Relaxed point defects in Al4SbAs3 (P-43m)

Each is one defect in a periodic cell, named by the atoms that it adds and removes. Nearby atoms may have rearranged, and its site needn't be the most stable one. Unless it was free, the lattice is the bulk crystal's, which may come from another functional.

Zr in place of one Al atom (Al23As18Sb6Zr, charge +1), loosely relaxed in r2SCAN+rVV10:
48
Lattice="-5.7898 -5.7898 5.7898 -5.7898 5.7898 5.7898 -5.7898 0 -11.5796" pbc="T T T"
Al -7.26 -1.462 -10.078
Al -7.368 1.467 -7.246
As -8.628 -2.817 -5.99
Sb -5.764 0.002 -5.814
As -8.713 2.878 -5.776
Sb -11.466 -5.669 -5.676
Al -7.273 -1.487 -4.313
Al -10.092 1.476 -4.303
Zr -9.804 -4.033 -4.022
As -8.702 -0.027 -2.912
As -2.855 -0.019 -2.864
As -5.759 2.831 -2.893
As -11.561 2.886 -2.928
As -11.776 -2.826 -2.843
Al -13.048 1.476 -1.596
Al -7.273 -4.317 -1.493
Al -15.865 -1.464 -1.465
Al -10.098 -1.498 -1.49
Al -4.296 -1.493 -1.499
Al -7.294 1.465 -1.502
Al -10.093 4.183 -1.44
As -8.705 -2.927 -0.024
Sb -11.612 0.002 -0.006
Sb -5.795 -0.004 0.012
As -8.666 2.845 0.036
Al -10.042 -4.333 1.518
Al -13.01 -1.612 1.471
Al -7.323 -1.5 1.476
Al -10.084 1.472 1.508
Al -4.31 1.536 1.499
Al -7.278 4.282 1.513
As -5.827 -2.894 2.859
As -8.695 -0.009 2.894
As -2.907 0.027 2.852
As -11.595 2.882 2.88
As -5.787 2.923 2.929
As -14.401 -0.214 2.954
Al -4.345 -1.446 4.187
Al -7.261 -4.276 4.321
Al -10.083 -1.515 4.266
Al -7.301 1.509 4.281
As -8.709 -2.897 5.771
Sb -11.561 -0.021 5.788
Sb -5.809 -0.008 5.772
As -8.662 2.931 5.778
Al -7.388 -1.442 7.246
Al -10.089 1.546 7.261
As -8.741 0.031 8.664

Zr in place of one Al atom (Al23As18Sb6Zr, charge -1), loosely relaxed in r2SCAN+rVV10:
48
Lattice="-5.7898 -5.7898 5.7898 -5.7898 5.7898 5.7898 -5.7898 0 -11.5796" pbc="T T T"
Al -7.372 1.445 -7.256
As -8.578 -2.866 -5.998
Sb -5.83 -0.053 -5.772
As -8.727 2.883 -5.815
Sb -11.498 -5.672 -5.675
Al -10.081 1.51 -4.299
Al -7.352 -1.588 -4.188
Al -4.291 1.43 -4.25
Zr -9.726 -3.992 -3.948
As -11.826 -2.866 -2.862
As -2.872 -0.022 -2.868
As -8.665 0.063 -2.908
As -5.758 2.85 -2.896
As -11.589 2.877 -2.931
Al -7.559 -4.045 -1.697
Al -9.821 -1.792 -1.719
Al -13.014 1.408 -1.585
Al -4.266 -1.516 -1.496
Al -7.293 1.528 -1.493
Al -10.115 4.18 -1.445
Sb -11.464 -0.148 -0.164
Sb -5.817 -0.026 -0.001
As -8.685 2.853 0.052
As -8.69 -2.898 0.172
Al -12.976 -1.604 1.402
Al -1.482 -1.467 1.479
Al -10.102 1.414 1.457
Al -4.328 1.52 1.484
Al -7.282 4.325 1.466
Al -7.299 -1.484 1.581
As -2.931 0.007 2.849
As -5.806 -2.914 2.903
As -14.415 -0.296 2.903
As -8.698 0.017 2.932
As -11.502 2.873 2.873
As -5.811 2.927 2.889
Al -4.311 -1.486 4.221
Al -7.287 -4.305 4.329
Al -10.142 -1.464 4.29
Al -7.299 1.523 4.294
Al -4.343 4.333 4.314
Sb -11.735 0.105 5.64
As -8.75 -2.883 5.757
Sb -5.799 -0.022 5.788
As -8.68 2.904 5.81
Al -10.164 1.496 7.218
Al -7.409 -1.466 7.257
As -8.778 0.023 8.643

Zr in place of one Al atom (Al23As18Sb6Zr, charge -3, atomic moments summing to 1 μB), loosely relaxed in r2SCAN+rVV10:
48
Lattice="-5.7898 -5.7898 5.7898 -5.7898 5.7898 5.7898 -5.7898 0 -11.5796" pbc="T T T"
Al -7.228 -1.458 -10.078
Al -7.343 1.43 -7.23
As -8.532 -2.83 -6.062
Sb -11.556 -0.035 -5.776
As -8.724 2.872 -5.808
Sb -11.465 -5.653 -5.662
Sb -5.867 -0.105 -5.691
Al -10.056 1.511 -4.274
Al -7.484 -1.735 -4.099
Zr -9.709 -3.919 -3.926
As -2.844 0.006 -2.865
As -8.647 0.089 -2.871
As -11.573 2.86 -2.911
As -11.877 -2.817 -2.798
Al -7.672 -3.971 -1.85
Al -9.827 -1.831 -1.78
Al -13.011 1.398 -1.569
Al -4.213 -1.496 -1.483
Al -7.282 1.57 -1.489
Al -10.109 4.208 -1.431
Sb -11.444 -0.145 -0.13
Sb -5.804 -0.011 -0.004
As -8.679 2.868 0.077
As -8.675 -2.88 0.155
Al -13.009 -1.575 1.431
Al -10.067 -4.351 1.505
Al -10.106 1.439 1.492
Al -4.305 1.525 1.483
Al -7.252 4.347 1.459
Al -7.3 -1.48 1.576
As -2.916 0.016 2.849
As -11.53 -2.927 2.879
As -5.797 -2.892 2.895
As -8.682 0.024 2.946
As -11.449 2.909 2.918
As -5.79 2.93 2.897
As -14.387 -0.313 2.966
Al -4.278 -1.499 4.213
Al -7.258 -4.294 4.337
Al -10.159 -1.443 4.301
Al -7.273 1.517 4.313
Sb -11.752 0.161 5.622
As -8.745 -2.871 5.746
As -8.643 2.915 5.837
Al -10.158 1.492 7.222
Al -7.403 -1.48 7.272
As -8.767 0.026 8.636
Al -10.115 -1.449 10.117

Zr in place of one Al atom (Al23As18Sb6Zr, charge -2, atomic moments summing to 0.5 μB), loosely relaxed in r2SCAN+rVV10:
48
Lattice="-5.7898 -5.7898 5.7898 -5.7898 5.7898 5.7898 -5.7898 0 -11.5796" pbc="T T T"
Al -7.268 -1.477 -10.071
Al -10.061 -1.518 -7.296
Al -7.365 1.464 -7.261
As -8.543 -2.843 -5.916
Sb -5.728 0.024 -5.812
As -8.745 2.851 -5.797
Sb -11.507 -5.693 -5.669
Al -7.271 -1.523 -4.296
Al -10.082 1.48 -4.259
Zr -9.807 -4.049 -3.862
As -11.886 -2.804 -2.857
As -8.649 0.001 -2.912
As -5.766 2.83 -2.884
As -11.594 2.859 -2.894
As -2.874 -0.039 -2.841
Al -7.698 -3.994 -1.725
Al -9.776 -1.921 -1.729
Al -4.291 -1.535 -1.485
Al -13.038 1.413 -1.526
Al -7.311 1.501 -1.493
Al -10.073 4.181 -1.465
Sb -11.436 -0.184 -0.18
Sb -5.814 -0.021 0.022
As -8.698 2.832 0.068
As -8.636 -2.846 0.264
Al -12.966 -1.628 1.384
Al -10.14 1.41 1.477
Al -4.322 1.514 1.507
Al -7.287 4.321 1.467
Al -10.028 -4.327 1.567
Al -7.274 -1.44 1.663
As -14.355 -0.338 2.901
As -2.93 -0.004 2.878
As -11.55 2.886 2.877
As -5.82 2.921 2.899
As -5.802 -2.902 2.959
As -8.725 0.035 2.977
Al -10.187 -1.459 4.315
Al -7.314 1.534 4.324
Al -4.347 4.319 4.326
Al -7.299 -4.31 4.355
Sb -11.786 0.138 5.64
As -8.774 -2.875 5.768
Sb -5.804 -0.021 5.797
As -8.699 2.906 5.844
Al -10.2 1.494 7.245
Al -7.444 -1.439 7.256
As -8.797 0.039 8.666

Zr in place of one Al atom (Al23As18Sb6Zr, atomic moments summing to 0.4 μB), loosely relaxed in r2SCAN+rVV10:
48
Lattice="-5.7898 -5.7898 5.7898 -5.7898 5.7898 5.7898 -5.7898 0 -11.5796" pbc="T T T"
Al -7.371 1.46 -7.277
As -8.592 -2.822 -6.011
Sb -5.772 -0.004 -5.822
As -8.722 2.868 -5.805
Sb -11.479 -5.659 -5.641
Al -7.279 -1.499 -4.299
Al -10.09 1.479 -4.312
Zr -9.709 -3.977 -3.97
As -11.804 -2.838 -2.871
As -8.693 -0.008 -2.923
As -2.868 -0.032 -2.864
As -5.767 2.822 -2.9
As -11.578 2.871 -2.941
Al -7.401 -4.24 -1.577
Al -10.021 -1.626 -1.585
Al -13.038 1.44 -1.599
Al -15.909 -1.453 -1.452
Al -4.299 -1.512 -1.502
Al -7.306 1.476 -1.503
Al -10.101 4.173 -1.463
Sb -11.548 -0.064 -0.076
Sb -5.814 -0.022 0.009
As -8.683 2.843 0.036
As -8.7 -2.918 0.052
Al -12.995 -1.628 1.427
Al -10.049 -4.345 1.529
Al -7.324 -1.503 1.525
Al -1.483 -1.47 1.479
Al -10.099 1.447 1.486
Al -4.327 1.528 1.491
Al -7.288 4.291 1.491
As -2.927 0.012 2.842
As -5.831 -2.914 2.882
As -14.396 -0.272 2.916
As -8.708 -0.003 2.91
As -11.578 2.875 2.866
As -5.803 2.924 2.915
Al -4.341 -1.467 4.194
Al -7.272 -4.308 4.339
Al -10.119 -1.505 4.269
Al -7.312 1.513 4.282
Sb -11.642 0.025 5.723
As -8.738 -2.896 5.759
Sb -5.819 -0.019 5.77
As -8.685 2.911 5.789
Al -7.412 -1.455 7.246
Al -10.13 1.519 7.246
As -8.769 0.021 8.658

Zr in place of one Al atom (Al23As18Sb6Zr, charge +1), loosely relaxed in HSE06:
48
Lattice="-5.7898 -5.7898 5.7898 -5.7898 5.7898 5.7898 -5.7898 0 -11.5796" pbc="T T T"
Al -7.296 -1.502 -10.064
Al -7.346 1.468 -7.248
As -8.613 -2.81 -5.939
Sb -11.569 -5.776 -5.783
Sb -5.769 0.007 -5.804
As -8.702 2.883 -5.777
Al -7.262 -1.473 -4.285
Al -10.085 1.481 -4.297
Zr -9.96 -4.19 -4.183
As -5.791 -2.895 -2.896
As -8.689 -0.007 -2.898
As -2.88 -0.01 -2.886
As -11.563 2.889 -2.917
As -5.762 2.857 -2.892
As -11.721 -2.82 -2.831
Al -13.037 1.473 -1.563
Al -7.259 -4.288 -1.475
Al -15.85 -1.504 -1.505
Al -10.072 -1.48 -1.475
Al -4.293 -1.49 -1.494
Al -7.285 1.485 -1.497
Al -10.094 4.213 -1.442
As -8.688 -2.906 -0.007
Sb -11.589 0.009 0.009
Sb -5.794 -0.004 0.001
As -8.669 2.861 0.032
Al -10.058 -4.311 1.502
Al -13.019 -1.576 1.476
Al -7.305 -1.489 1.487
Al -10.078 1.485 1.516
Al -4.309 1.515 1.482
Al -7.28 4.29 1.506
As -5.811 -2.889 2.872
As -8.685 -0.001 2.902
As -2.904 0.024 2.862
As -5.788 2.902 2.904
As -14.392 -0.157 2.974
Al -4.333 -1.45 4.218
Al -7.298 -4.265 4.282
Al -10.084 -1.498 4.278
Al -7.29 1.504 4.291
As -8.702 -2.89 5.776
Sb -11.568 -0.015 5.796
Sb -5.796 0 5.782
As -8.681 2.907 5.785
Al -7.354 -1.449 7.251
Al -10.095 1.519 7.273
As -8.717 0.025 8.674

Zr in place of one Al atom (Al23As18Sb6Zr, atomic moments summing to 0.6 μB), relaxed in HSE06:
48
Lattice="-5.7898 -5.7898 5.7898 -5.7898 5.7898 5.7898 -5.7898 0 -11.5796" pbc="T T T"
Al -7.32 1.505 -7.3
As -8.582 -2.755 -5.98
Sb -5.752 0.032 -5.828
As -8.697 2.877 -5.801
Sb -11.558 -5.762 -5.743
Al -7.265 -1.443 -4.326
Al -10.079 1.482 -4.316
Zr -9.833 -4.199 -4.173
As -5.828 -2.889 -2.903
As -11.685 -2.811 -2.86
As -8.703 -0.012 -2.902
As -2.88 -0.021 -2.877
As -5.756 2.83 -2.896
As -11.565 2.881 -2.938
Al -13.049 1.494 -1.567
Al -7.288 -4.308 -1.479
Al -10.133 -1.482 -1.494
Al -4.31 -1.502 -1.499
Al -7.304 1.477 -1.501
Al -10.097 4.193 -1.448
As -8.705 -2.894 -0.024
Sb -11.605 0.025 0.023
Sb -5.803 -0.005 0.004
As -8.686 2.843 0.045
Al -10.038 -4.316 1.499
Al -13.016 -1.602 1.473
Al -7.32 -1.5 1.486
Al -1.509 -1.492 1.488
Al -10.098 1.486 1.536
Al -4.305 1.523 1.477
Al -7.291 4.275 1.511
As -2.905 0.035 2.847
As -5.825 -2.891 2.876
As -8.699 -0.01 2.905
As -5.792 2.893 2.902
As -14.354 -0.231 3.004
Al -4.326 -1.441 4.204
Al -7.283 -4.292 4.311
Al -10.096 -1.51 4.28
Al -7.302 1.502 4.288
Al -4.31 4.306 4.306
As -8.702 -2.886 5.772
Sb -11.577 -0.014 5.804
Sb -5.811 -0.008 5.78
As -8.7 2.897 5.782
Al -7.354 -1.467 7.283
Al -10.099 1.515 7.288
As -8.726 0.024 8.684

Zr in place of one Al atom (Al23As18Sb6Zr, charge -1), loosely relaxed in HSE06:
48
Lattice="-5.7898 -5.7898 5.7898 -5.7898 5.7898 5.7898 -5.7898 0 -11.5796" pbc="T T T"
Al -7.371 1.438 -7.257
As -8.588 -2.874 -5.988
Sb -5.817 -0.047 -5.78
As -8.733 2.878 -5.819
Sb -11.467 -5.636 -5.652
Al -4.288 1.439 -4.26
Al -10.078 1.51 -4.289
Al -7.339 -1.576 -4.215
Zr -9.723 -3.998 -3.942
As -11.83 -2.877 -2.877
As -8.662 0.046 -2.907
As -2.875 -0.02 -2.876
As -11.602 2.873 -2.928
As -5.756 2.86 -2.904
Al -7.564 -4.059 -1.701
Al -9.843 -1.796 -1.725
Al -13.008 1.396 -1.564
Al -4.263 -1.519 -1.495
Al -7.296 1.534 -1.501
Al -10.118 4.177 -1.452
Sb -11.45 -0.157 -0.152
Sb -5.821 -0.027 -0.011
As -8.689 2.855 0.052
As -8.686 -2.886 0.159
Al -12.984 -1.601 1.394
Al -1.465 -1.454 1.465
Al -10.112 1.422 1.461
Al -4.329 1.512 1.479
Al -7.277 4.32 1.467
Al -7.292 -1.487 1.585
As -2.928 0.001 2.845
As -5.798 -2.922 2.913
As -14.425 -0.295 2.895
As -8.706 0.014 2.928
As -11.518 2.884 2.876
As -5.799 2.924 2.894
Al -4.315 -1.481 4.234
Al -7.279 -4.32 4.336
Al -10.145 -1.463 4.3
Al -7.304 1.523 4.29
Sb -11.748 0.101 5.637
As -8.741 -2.89 5.759
Sb -5.801 -0.004 5.792
As -8.679 2.899 5.822
Al -10.172 1.48 7.214
Al -7.409 -1.457 7.254
As -8.776 0.03 8.653
Al -10.139 -1.443 10.117

Zr in place of one Al atom (Al23As18Sb6Zr, charge -3, atomic moments summing to 1 μB), loosely relaxed in HSE06:
48
Lattice="-5.7898 -5.7898 5.7898 -5.7898 5.7898 5.7898 -5.7898 0 -11.5796" pbc="T T T"
Al -7.338 1.429 -7.234
As -8.549 -2.835 -6.056
Sb -11.562 -0.036 -5.767
As -8.717 2.876 -5.81
Sb -5.881 -0.109 -5.691
Sb -11.425 -5.623 -5.642
Al -10.061 1.521 -4.277
Al -12.999 4.343 -4.312
Al -7.494 -1.74 -4.103
Zr -9.72 -3.933 -3.938
As -2.846 0.012 -2.874
As -8.653 0.089 -2.875
As -11.58 2.864 -2.906
As -11.87 -2.824 -2.809
Al -7.676 -3.985 -1.857
Al -9.831 -1.834 -1.791
Al -4.215 -1.494 -1.485
Al -15.914 -1.444 -1.452
Al -13.003 1.397 -1.546
Al -7.281 1.574 -1.492
Al -10.115 4.219 -1.429
Sb -11.43 -0.15 -0.128
Sb -5.798 -0.005 -0.004
As -8.672 -2.882 0.144
As -8.682 2.87 0.079
Al -13.005 -1.564 1.429
Al -10.077 -4.354 1.491
Al -10.111 1.438 1.492
Al -4.298 1.525 1.482
Al -7.245 4.351 1.456
Al -7.297 -1.48 1.571
As -2.908 0.007 2.841
As -11.522 -2.92 2.877
As -5.797 -2.9 2.896
As -11.459 2.905 2.923
As -5.787 2.927 2.897
As -14.397 -0.307 2.958
As -8.683 0.023 2.95
Al -4.283 -1.495 4.216
Al -7.243 -4.315 4.345
Al -10.162 -1.436 4.315
Al -7.273 1.518 4.32
Sb -11.76 0.169 5.62
As -8.734 -2.878 5.737
As -8.653 2.911 5.845
Al -10.163 1.472 7.224
Al -7.407 -1.481 7.276
As -8.763 0.029 8.655

Zr in place of one Al atom (Al23As18Sb6Zr, charge -2, atomic moments summing to 0.5 μB), loosely relaxed in HSE06:
48
Lattice="-5.7898 -5.7898 5.7898 -5.7898 5.7898 5.7898 -5.7898 0 -11.5796" pbc="T T T"
Al -7.255 -1.468 -10.091
Al -10.057 -1.517 -7.282
Al -7.367 1.46 -7.262
As -8.561 -2.853 -5.886
Sb -5.723 0.031 -5.821
As -8.747 2.853 -5.798
Sb -11.476 -5.665 -5.648
Al -7.258 -1.512 -4.309
Al -10.083 1.485 -4.255
Zr -9.831 -4.077 -3.867
As -11.89 -2.81 -2.86
As -8.648 -0.004 -2.912
As -5.764 2.84 -2.891
As -11.607 2.856 -2.892
As -2.87 -0.034 -2.85
Al -7.703 -4.002 -1.743
Al -9.794 -1.917 -1.739
Al -4.286 -1.53 -1.485
Al -13.035 1.414 -1.497
Al -7.31 1.505 -1.497
Al -10.079 4.173 -1.463
Sb -11.422 -0.184 -0.175
Sb -5.819 -0.025 0.019
As -8.699 2.828 0.072
As -8.636 -2.844 0.243
Al -12.969 -1.616 1.379
Al -10.152 1.414 1.48
Al -4.321 1.509 1.5
Al -7.275 4.323 1.459
Al -10.029 -4.323 1.559
Al -7.275 -1.448 1.663
As -14.369 -0.343 2.902
As -2.929 -0.011 2.872
As -11.557 2.893 2.885
As -5.812 2.917 2.9
As -5.791 -2.908 2.963
As -8.73 0.036 2.975
Al -10.189 -1.455 4.324
Al -7.313 1.534 4.325
Al -4.355 4.33 4.337
Al -7.282 -4.324 4.361
Sb -11.793 0.148 5.627
As -8.765 -2.882 5.763
Sb -5.803 -0.012 5.8
As -8.705 2.898 5.851
Al -10.205 1.474 7.242
Al -7.444 -1.437 7.256
As -8.79 0.045 8.681

S in place of one As atom (Al24As17SSb6, charge -1), loosely relaxed in r2SCAN+rVV10:
48
Lattice="-5.7898 -5.7898 5.7898 -5.7898 5.7898 5.7898 -5.7898 0 -11.5796" pbc="T T T"
Al -7.54 1.926 -7.734
Al -10.163 -1.511 -7.191
Al -10.141 4.351 -7.202
Sb -5.918 0.231 -6.055
As -8.614 -2.878 -5.814
As -8.774 2.883 -5.765
Sb -11.639 -5.697 -5.68
Sb -11.762 -0.234 -5.535
Al -7.205 -1.39 -4.416
Al -9.895 -4.291 -4.289
Al -10.148 1.439 -4.305
Al -13.329 -1.926 -3.872
S -11.029 -2.889 -2.881
As -8.603 0.049 -2.949
As -2.913 -0.013 -2.938
As -11.573 2.901 -2.902
Al -7.227 -4.287 -1.533
Al -9.847 -1.491 -1.517
Al -4.287 -1.505 -1.521
Al -13.063 1.501 -1.53
Al -7.264 1.543 -1.528
Al -10.114 4.354 -1.507
Sb -11.544 -0.079 -0.089
As -8.598 -2.922 0.019
Sb -5.805 0.004 -0.013
As -8.696 2.921 -0.029
Al -10.106 -4.334 1.403
Al -13.07 -1.56 1.447
Al -10.067 1.471 1.445
Al -7.263 -1.501 1.523
Al -4.292 1.493 1.523
Al -7.279 4.253 1.519
Al -1.556 -1.499 1.552
As -11.542 -2.901 2.838
As -11.558 2.923 2.81
As -5.812 -2.905 2.931
As -2.996 -0.057 2.937
As -14.383 -0.043 2.885
As -8.672 0.011 2.885
As -5.799 2.865 2.973
Al -10.077 -1.502 4.246
Al -7.348 -4.288 4.286
Al -7.26 1.401 4.397
As -8.754 -2.917 5.748
Sb -11.552 -0.016 5.797
As -8.685 2.894 5.785
Al -10.082 1.526 7.313
As -8.747 0.031 8.739

S in place of one As atom (Al24As17SSb6, atomic moments summing to 0.3 μB), relaxed in r2SCAN+rVV10:
48
Lattice="-5.7898 -5.7898 5.7898 -5.7898 5.7898 5.7898 -5.7898 0 -11.5796" pbc="T T T"
Al -7.392 1.679 -7.467
Sb -5.846 0.123 -5.927
As -8.658 -2.871 -5.792
As -8.709 2.907 -5.769
Sb -11.598 -5.745 -5.741
Sb -11.65 -0.117 -5.673
Al -7.244 -1.444 -4.35
Al -9.988 -4.285 -4.291
Al -10.102 1.478 -4.297
Al -13.176 -1.669 -4.117
S -11.372 -2.892 -2.898
As -14.484 0.018 -2.86
As -8.652 0.011 -2.927
As -2.9 -0.004 -2.922
As -11.568 2.903 -2.9
Al -7.244 -4.283 -1.519
Al -15.875 -1.48 -1.47
Al -9.972 -1.503 -1.517
Al -4.283 -1.501 -1.519
Al -13.073 1.52 -1.513
Al -7.279 1.51 -1.507
Al -10.088 4.313 -1.503
Sb -11.57 -0.044 -0.056
As -8.651 -2.915 -0.008
Sb -5.78 0.007 -0.003
As -8.686 2.905 -0.014
Al -10.09 -4.305 1.462
Al -13.068 -1.515 1.496
Al -7.277 -1.495 1.496
Al -1.519 -1.514 1.513
Al -10.065 1.477 1.466
Al -4.277 1.513 1.522
Al -7.28 4.272 1.51
As -11.561 2.908 2.84
As -11.561 -2.899 2.879
As -5.797 -2.897 2.898
As -14.439 -0.002 2.902
As -8.675 -0.002 2.885
As -2.92 -0.021 2.894
As -5.789 2.882 2.938
Al -7.304 -4.291 4.271
Al -10.065 -1.501 4.277
Al -4.317 -1.506 4.312
Al -7.274 1.448 4.332
As -8.691 -2.92 5.775
Sb -11.556 -0.005 5.798
As -8.676 2.893 5.772
Al -10.061 1.521 7.297

S in place of one As atom (Al48As35SSb12, charge +1), relaxed in r2SCAN+rVV10:
96
Lattice="5.7898 11.5796 5.7898 5.7898 5.7898 -11.5796 -5.7898 11.5796 -5.7898" pbc="T T T"
As 2.883 17.386 -14.457
Al 4.285 13.072 -13.077
Al 1.502 15.853 -13.083
Al 4.282 24.654 -13.074
Sb 5.77 5.808 -11.559
As 2.903 8.673 -11.566
As 2.899 14.469 -11.574
Sb 0.018 17.385 -11.596
As 2.885 20.252 -11.594
Al 4.276 10.086 -10.086
Al 1.499 13.075 -10.083
Al -1.506 15.875 -10.093
Al 4.287 15.874 -10.079
Al 1.503 18.876 -10.065
Al 4.286 21.665 -10.082
Al 7.288 24.658 -10.074
As 2.908 5.808 -8.702
S 5.789 8.687 -8.686
As 2.905 11.564 -8.671
As -0.002 14.48 -8.683
As 5.79 14.477 -8.685
As 2.897 17.371 -8.683
As 5.79 20.26 -8.685
As 2.892 23.153 -8.686
As 5.788 26.051 -8.684
Al 4.277 7.285 -7.285
Al 1.482 10.077 -7.298
Al 7.299 10.08 -7.29
Al -1.513 13.081 -7.288
Al 4.287 13.097 -7.294
Al 1.502 15.876 -7.289
Al 7.291 15.874 -7.294
Al 4.285 18.878 -7.287
Al 1.502 21.659 -7.288
Al 7.29 21.667 -7.29
Al 4.287 24.657 -7.296
As -2.904 8.685 -5.782
As 2.906 8.7 -5.808
Sb -0.002 11.581 -5.786
Sb 5.777 11.56 -5.81
As -2.911 14.49 -5.773
As 2.894 14.475 -5.79
As 8.677 14.471 -5.794
Sb 0 17.373 -5.783
Sb 5.79 17.37 -5.79
As 2.891 20.266 -5.785
Sb 5.783 23.154 -5.785
As 2.899 26.054 -5.797
Al 1.501 7.287 -4.303
Al -1.512 10.082 -4.29
Al 4.288 10.079 -4.276
Al -4.282 13.078 -4.292
Al 1.507 13.082 -4.29
Al 7.298 13.069 -4.299
Al -1.488 15.866 -4.284
Al 4.286 15.873 -4.289
Al 10.074 15.853 -4.289
Al 1.501 18.881 -4.278
Al 7.274 18.879 -4.286
Al 4.275 21.662 -4.283
As 0 2.897 -2.899
As -2.891 5.785 -2.895
As 2.901 5.794 -2.9
As 0.002 8.683 -2.893
As 5.79 8.685 -2.892
As 2.9 11.583 -2.893
As 0.01 14.474 -2.895
As 5.799 14.472 -2.911
As 2.896 17.371 -2.894
As -0.01 20.269 -2.883
As 5.778 20.266 -2.895
As 2.882 23.163 -2.889
Al 1.502 4.291 -1.521
Al 4.289 7.294 -1.499
Al 1.506 10.082 -1.503
Al -1.486 13.089 -1.505
Al 4.297 13.089 -1.502
Al 1.51 15.871 -1.503
Al 7.299 15.872 -1.507
Al 4.279 18.877 -1.5
Al 1.498 21.668 -1.488
Sb 0.015 5.772 0.016
As 2.898 8.685 0.001
Sb 0.001 11.579 0
Sb 5.793 11.58 0.001
As 2.9 14.475 -0.003
Sb 0.003 17.365 -0.002
Sb 5.789 17.368 -0.012
Al 1.502 7.307 1.502
Al 4.287 10.085 1.502
Al 1.505 13.088 1.497
Al 7.291 13.088 1.496
Al 4.289 15.87 1.495
As 2.881 5.773 2.882
As 2.893 11.583 2.895
Al 4.287 13.088 4.274

S in place of one As atom (Al24As17SSb6, charge -1), loosely relaxed in HSE06:
48
Lattice="-5.7898 -5.7898 5.7898 -5.7898 5.7898 5.7898 -5.7898 0 -11.5796" pbc="T T T"
Al -7.543 1.929 -7.73
Al -10.167 -1.503 -7.187
Al -10.131 4.347 -7.204
Sb -5.94 0.238 -6.062
As -8.608 -2.872 -5.823
As -8.773 2.88 -5.757
Sb -11.626 -5.705 -5.675
Sb -11.774 -0.243 -5.535
Al -7.204 -1.388 -4.417
Al -9.883 -4.286 -4.291
Al -10.161 1.432 -4.313
Al -13.33 -1.928 -3.868
As -8.602 0.059 -2.956
S -11.011 -2.89 -2.881
As -2.911 -0.008 -2.934
As -11.572 2.906 -2.905
Al -7.238 -4.286 -1.535
Al -9.834 -1.492 -1.521
Al -4.288 -1.505 -1.522
Al -13.057 1.5 -1.533
Al -7.261 1.543 -1.53
Al -10.124 4.359 -1.498
Sb -11.536 -0.079 -0.098
As -8.598 -2.923 0.028
Sb -5.806 0.004 -0.014
As -8.697 2.918 -0.031
Al -10.113 -4.344 1.396
Al -13.064 -1.556 1.442
Al -10.069 1.47 1.446
Al -7.261 -1.499 1.528
Al -1.558 -1.497 1.55
Al -4.296 1.487 1.518
Al -7.282 4.253 1.52
As -11.54 -2.905 2.831
As -11.562 2.921 2.813
As -5.812 -2.904 2.939
As -14.388 -0.051 2.884
As -2.993 -0.054 2.94
As -8.673 0.012 2.892
As -5.795 2.866 2.971
Al -10.085 -1.5 4.25
Al -7.342 -4.292 4.298
Al -7.252 1.398 4.4
As -8.756 -2.913 5.75
Sb -11.562 -0.009 5.799
As -8.684 2.89 5.782
Al -10.085 1.527 7.315
As -8.743 0.033 8.735

Te in place of one As atom (Al24As17Sb6Te, charge -1), loosely relaxed in r2SCAN+rVV10:
48
Lattice="-5.7898 -5.7898 5.7898 -5.7898 5.7898 5.7898 -5.7898 0 -11.5796" pbc="T T T"
Al -7.417 1.309 -7.119
As -8.658 -2.838 -6.006
As -8.732 2.884 -5.8
Sb -11.409 -5.605 -5.612
Sb -5.901 -0.158 -5.608
Al -10.083 1.523 -4.254
Al -12.999 4.343 -4.325
Al -9.472 -4.023 -4.023
Al -7.514 -1.843 -4.038
As -8.692 0.029 -2.869
As -2.831 0.024 -2.875
As -11.598 2.882 -2.892
Te -11.641 -2.871 -2.833
Al -7.533 -4.059 -1.833
Al -13.108 1.481 -1.587
Al -4.2 -1.458 -1.473
Al -7.28 1.536 -1.515
Al -10.157 4.212 -1.406
Al -10.02 -1.337 -1.336
As -8.735 -2.897 0.024
Sb -5.795 0.008 -0.001
As -8.664 2.873 0.028
Sb -11.68 0.071 0.088
Al -10.087 -4.347 1.498
Al -13.095 -1.599 1.523
Al -7.307 -1.521 1.492
Al -10.035 1.501 1.531
Al -4.313 1.541 1.513
Al -7.259 4.345 1.459
As -2.916 -0.001 2.844
As -11.54 -2.921 2.875
As -5.816 -2.907 2.856
As -8.672 -0.026 2.897
As -11.413 2.914 2.942
As -5.803 2.946 2.901
As -14.491 -0.23 2.965
Al -4.337 -1.49 4.183
Al -7.222 -4.312 4.341
Al -10.142 -1.451 4.289
Al -7.302 1.523 4.265
Al -4.364 4.351 4.343
Sb -11.717 0.132 5.639
As -8.746 -2.899 5.742
Sb -5.77 0.024 5.766
As -8.632 2.923 5.807
Al -7.461 -1.387 7.155
Al -10.136 1.504 7.205
As -8.78 0.01 8.648
